Relaxed crystal structures

Co13Pt3 (P-6m2), relaxed in r2SCAN+rVV10:
{"group": "P-6m2", "cell": {"a": 5.106, "c": 8.236}, "sites": [["Co", "1a", 0, 0, 0], ["Co", "3j", 0.494, 0.506, 0], ["Co", "3k", 0.8424, 0.1576, 0.5], ["Co", "6n", 0.1631, 0.8369, 0.2453], ["Pt", "1d", "1/3", "2/3", 0.5], ["Pt", "2i", "2/3", "1/3", 0.2506]]}

Co13Pt3 (P-6m2), relaxed in PBEsol:
{"group": "P-6m2", "cell": {"a": 5.079, "c": 8.168}, "sites": [["Co", "1a", 0, 0, 0], ["Co", "3j", 0.4938, 0.5062, 0], ["Co", "3k", 0.8419, 0.1581, 0.5], ["Co", "6n", 0.1619, 0.8381, 0.2438], ["Pt", "1d", "1/3", "2/3", 0.5], ["Pt", "2i", "2/3", "1/3", 0.2502]]}

Er5Al (C2/m), relaxed in r2SCAN+rVV10:
{"group": "C2/m", "cell": {"a": 12.045, "b": 3.625, "c": 8.325, "beta": 113.01}, "sites": [["Er", "2a", 0, 0, 0], ["Er", "4i", 0.3335, 0, 0.2029], ["Er", "4i", 0.3567, 0, 0.6402], ["Al", "2c", 0, 0, 0.5]]}

Er5Al (P-62m), relaxed in r2SCAN+rVV10:
{"group": "P-62m", "cell": {"a": 5.918, "c": 5.346}, "sites": [["Al", "1a", 0, 0, 0], ["Er", "2c", "1/3", "2/3", 0], ["Er", "3g", 0.3097, 0, 0.5]]}

MgAs2 (P21/c), relaxed in r2SCAN+rVV10:
{"group": "P2_1/c", "cell": {"a": 9.759, "b": 7.988, "c": 8.343, "beta": 102.45}, "sites": [["Mg", "4e", 0.0732, 0.7499, 0.3881], ["Mg", "4e", 0.3862, 0.108, 0.2235], ["As", "4e", 0.379, 0.4376, 0.213], ["As", "4e", 0.2507, 0.4968, 0.4267], ["As", "4e", 0.2332, 0.0202, 0.4403], ["As", "4e", 0.0848, 0.2679, 0.4015]]}

Pt3Te2 (Cmcm), relaxed in r2SCAN+rVV10:
{"group": "Cmcm", "cell": {"a": 3.584, "b": 12.966, "c": 8.549}, "sites": [["Pt", "4a", 0, 0, 0], ["Pt", "8f", 0, 0.6697, 0.0647], ["Te", "4c", 0, 0.5032, 0.25], ["Te", "4c", 0, 0.264, 0.25]]}

RuSb (Pnma), relaxed in r2SCAN+rVV10:
{"group": "Pnma", "cell": {"a": 5.883, "b": 3.783, "c": 6.577}, "sites": [["Ru", "4c", 0.0059, 0.25, 0.2064], ["Sb", "4c", 0.1996, 0.25, 0.5815]]}

RuSb (Pnma), relaxed in PBEsol:
{"group": "Pnma", "cell": {"a": 5.837, "b": 3.822, "c": 6.505}, "sites": [["Ru", "4c", 0.0073, 0.25, 0.204], ["Sb", "4c", 0.1979, 0.25, 0.5851]]}

Y5Al (C2/m), relaxed in r2SCAN+rVV10:
{"group": "C2/m", "cell": {"a": 12.41, "b": 3.74, "c": 8.376, "beta": 112.16}, "sites": [["Y", "2a", 0, 0, 0], ["Y", "4i", 0.3326, 0, 0.1971], ["Y", "4i", 0.3582, 0, 0.6365], ["Al", "2c", 0, 0, 0.5]]}
